Relaxed structures: amorphous C at 3.044 g/cm³

A learned potential made each cell by melting and quenching, and DFT then relaxed it at 0 K.

A cell of the glass, at a fixed density (C100), relaxed in r2SCAN+rVV10:
100
Lattice="8.6855 0 0 0 8.6855 0 0 0 8.6855" pbc="T T T"
C 4.254 6.282 0.126
C 7.692 7.771 0.142
C 4.991 8.683 0.297
C 8.11 3.286 0.422
C 6.581 5.74 0.387
C 5.78 2.401 0.539
C 3.371 3.564 0.575
C 2.274 1.185 0.672
C 4.905 3.779 0.788
C 8.425 0.939 1.135
C 2.194 4.629 1.219
C 3.006 2.321 1.251
C 1.5 6.981 1.26
C 1.076 1.002 1.499
C 7.753 7.327 1.502
C 4.746 0.053 1.738
C 7.967 3.693 1.723
C 6.778 6.278 1.661
C 3.98 6.374 1.698
C 6.153 1.955 1.908
C 2.499 6.125 1.879
C 0.355 7.084 2.03
C 7.351 1.064 2.055
C 5.266 4.024 2.21
C 6.666 3.39 2.438
C 4.21 7.701 2.368
C 1.691 4.045 2.497
C 4.892 1.299 2.552
C 3.544 2.2 2.635
C 0.331 3.851 2.628
C 4.818 5.437 2.68
C 1.244 1.183 2.869
C 6.162 6.064 2.978
C 4.381 3.37 3.289
C 0.597 6.493 3.286
C 7.578 0.856 3.419
C 2.4 1.623 3.447
C 2.027 6.161 3.376
C 3.691 7.914 3.686
C 0.214 0.974 3.793
C 7.123 3.49 3.806
C 2.375 4.742 3.751
C 3.954 4.754 3.778
C 8.429 3.719 3.891
C 5.13 1.192 4.08
C 6.932 6.16 4.117
C 8.357 6.185 4.186
C 2.63 7.266 4.16
C 6.488 0.702 4.268
C 4.992 2.693 4.556
C 4.242 0.144 4.772
C 2.184 1.596 4.901
C 6.342 3.321 4.984
C 0.597 1.299 5.146
C 1.855 4.252 5.112
C 0.362 3.981 5.171
C 4.528 4.928 5.218
C 6.481 8.414 5.236
C 2.566 2.957 5.542
C 8.462 5.43 5.502
C 5.147 7.856 5.549
C 3.024 0.501 5.612
C 4.029 3.333 5.592
C 6.918 5.69 5.607
C 2.394 7.735 5.576
C 5.903 4.601 5.712
C 0.022 2.579 5.909
C 4.452 6.356 5.918
C 7.475 8.065 6.032
C 0.106 0.099 6.115
C 7.229 2.728 6.057
C 2.058 5.369 6.207
C 1.139 7.7 6.306
C 3.072 6.564 6.358
C 0.738 6.132 6.468
C 6.892 6.805 6.713
C 5.358 7.172 6.874
C 3.161 1.19 7.008
C 2.294 2.517 6.967
C 4.402 3.227 7.021
C 6.738 3.13 7.227
C 5.601 4.108 7.173
C 0.784 2.343 7.269
C 4.469 1.771 7.367
C 0.31 0.737 7.494
C 2.403 4.865 7.574
C 1.475 8.283 7.726
C 3.13 3.58 7.757
C 2.925 6.263 7.943
C 0.442 5.995 7.981
C 7.536 6.473 8.085
C 2.507 0.53 8.152
C 0.556 3.368 8.337
C 4.906 7.511 8.263
C 5.134 1.326 8.435
C 8.098 0.365 8.547
C 7 2.75 8.523
C 1.25 4.645 8.509
C 1.521 6.999 8.502
C 5.388 4.961 8.564

A cell of the glass, at a fixed density (C100), relaxed in r2SCAN+rVV10:
100
Lattice="8.6855 0 0 0 8.6855 0 0 0 8.6855" pbc="T T T"
C 0.522 0.18 0.049
C 1.284 2.822 0.018
C 2.387 6.995 0.004
C 3.681 7.824 0.031
C 0.88 7.414 0.134
C 2.052 4.184 0.331
C 7.505 2.208 0.456
C 6.718 5.209 0.534
C 3.59 3.95 0.613
C 3.16 1.439 0.856
C 5.305 5.906 0.943
C 0.295 2.256 1.044
C 1.008 5.109 1.024
C 3.551 0.143 1.197
C 1.554 6.619 1.226
C 0.641 0.834 1.323
C 4.115 5.089 1.369
C 6.16 8.374 1.468
C 3.467 2.695 1.566
C 6.698 2.105 1.814
C 7.266 4.879 2.029
C 5.754 6.987 2.048
C 0.138 4.501 2.152
C 6.085 0.763 2.283
C 0.246 2.953 2.318
C 1.059 0.129 2.478
C 6.479 3.562 2.529
C 3.469 5.317 2.54
C 1.924 7.525 2.459
C 3.371 8.219 2.527
C 2.668 3.121 2.804
C 7.608 2.557 2.934
C 4.153 2.687 2.854
C 6.822 6.17 2.893
C 4.592 7.285 3.055
C 2.425 4.538 3.204
C 1.418 2.482 3.314
C 5.271 3.565 3.342
C 0.82 4.779 3.453
C 4.069 6.063 3.506
C 1.668 0.989 3.609
C 3.144 0.529 3.736
C 5.61 0.63 3.755
C 4.259 1.539 3.79
C 7.785 6.803 3.916
C 1.507 7.219 3.96
C 0.689 8.568 3.978
C 7.626 2.008 4.24
C 0.472 6.087 4.19
C 4.979 7.976 4.327
C 0.898 3.403 4.452
C 6.651 6.057 4.476
C 7.987 8.278 4.544
C 6.816 0.875 4.626
C 2.767 4.665 4.655
C 5.091 3.49 4.753
C 3.572 5.852 4.878
C 3.587 8.345 4.935
C 4.298 2.39 5
C 2.621 7.134 5.048
C 8.56 2.521 5.101
C 5.71 6.972 5.317
C 1.88 3.972 5.368
C 6.87 4.893 5.397
C 0.299 5.772 5.643
C 5.6 4.339 5.862
C 4.699 5.784 5.935
C 6.478 0.826 6.124
C 7.996 4.848 6.119
C 8.026 8.042 6.077
C 3.487 0.417 6.315
C 3.975 1.88 6.296
C 0.001 2.027 6.403
C 1.917 7.266 6.416
C 6.488 7.804 6.379
C 0.394 6.94 6.521
C 2.134 0.014 6.768
C 7.832 0.879 6.796
C 1.902 3.682 6.758
C 5.452 1.803 6.907
C 3.159 2.808 7.228
C 0.615 3.041 7.312
C 5.651 3.43 7.3
C 4.112 5.746 7.361
C 8.241 4.169 7.483
C 2.608 6.145 7.485
C 4.169 0.026 7.603
C 1.849 4.876 7.68
C 1.611 0.716 7.763
C 4.196 3.857 7.87
C 6.243 7.333 7.894
C 5.226 0.795 7.989
C 0.003 6.544 7.976
C 0.459 5.179 8.214
C 7.677 0.761 8.309
C 2.401 1.872 8.297
C 6.955 3.707 8.266
C 7.246 6.377 8.384
C 4.863 6.687 8.384
C 6.369 8.673 8.677

A cell of the glass, at a fixed density (C100), relaxed in r2SCAN+rVV10:
100
Lattice="8.6855 0 0 0 8.6855 0 0 0 8.6855" pbc="T T T"
C 8.425 0.784 0.285
C 7.254 3.169 0.333
C 4.383 0.524 0.457
C 1.989 5.41 0.491
C 5.105 7.873 0.497
C 3.681 3.585 0.653
C 0.03 7.005 0.73
C 2.053 8.257 0.673
C 5.37 1.682 0.948
C 2.404 4.174 0.898
C 8.155 2.068 1.029
C 0.56 8.363 1.02
C 5.812 5.208 1.073
C 0.789 5.828 1.131
C 2.941 0.462 1.159
C 6.656 4.032 1.49
C 4.549 2.849 1.694
C 0.857 2.382 1.766
C 5.485 7.411 1.777
C 1.465 3.753 1.948
C 0.408 4.819 1.918
C 2.371 1.495 1.99
C 6.948 1.476 1.974
C 5.207 6.019 2.034
C 7.779 4.493 2.4
C 0.312 0.068 2.461
C 5.719 3.406 2.519
C 3.404 2.43 2.622
C 7.458 0.247 2.672
C 6.436 7.863 2.66
C 1.109 1.356 2.796
C 6.404 2.245 3.133
C 2.548 3.624 3.087
C 4.764 5.527 3.328
C 3.323 4.927 3.615
C 7.085 4.947 3.631
C 4.064 1.688 3.692
C 8.053 3.863 3.743
C 5.686 4.402 3.674
C 5.388 1.46 3.79
C 2.344 5.995 3.771
C 0.393 7.996 3.877
C 1.022 5.648 3.968
C 0.048 6.601 3.979
C 6.346 7.242 3.986
C 7.475 2.629 4.136
C 7.915 0.231 4.248
C 2.701 7.307 4.162
C 1.141 1.798 4.28
C 1.75 3.219 4.313
C 7.368 6.21 4.267
C 4.996 6.67 4.334
C 0.637 4.263 4.405
C 4.005 7.705 4.359
C 1.695 8.206 4.461
C 8.374 1.585 4.655
C 3.433 1.244 4.941
C 5.728 0.705 5.012
C 2.005 0.809 5.037
C 3.716 4.477 5.041
C 6.742 8.312 4.958
C 5.246 4.051 5.134
C 4.355 0.158 5.257
C 2.707 3.481 5.473
C 7.542 2.35 5.645
C 7.202 6.079 5.748
C 3.63 2.357 5.923
C 0.409 4.407 5.868
C 4.881 6.228 5.895
C 5.935 5.148 6.049
C 3.62 5.531 6.031
C 6.22 1.711 6.064
C 5.134 2.805 6.074
C 6.812 7.497 6.262
C 8.434 5.594 6.358
C 1.761 0.508 6.517
C 1.793 4.124 6.545
C 8.327 3.275 6.626
C 4.269 8.425 6.633
C 5.253 7.333 6.8
C 2.658 5.339 6.938
C 1.743 1.791 7.245
C 1.015 2.917 7.167
C 2.883 8.404 7.16
C 3.224 2.071 7.344
C 6.065 4.601 7.443
C 7.702 7.845 7.361
C 6.567 1.311 7.466
C 5.25 3.288 7.535
C 3.892 0.738 7.711
C 8.201 5.448 7.698
C 7.591 4.077 7.803
C 7.601 0.447 7.911
C 3.893 3.226 8.05
C 2.434 6.156 8.078
C 8.063 6.781 8.243
C 5.27 6.924 8.191
C 2.439 7.49 8.191
C 6.097 2.324 8.415
C 5.737 5.626 8.464
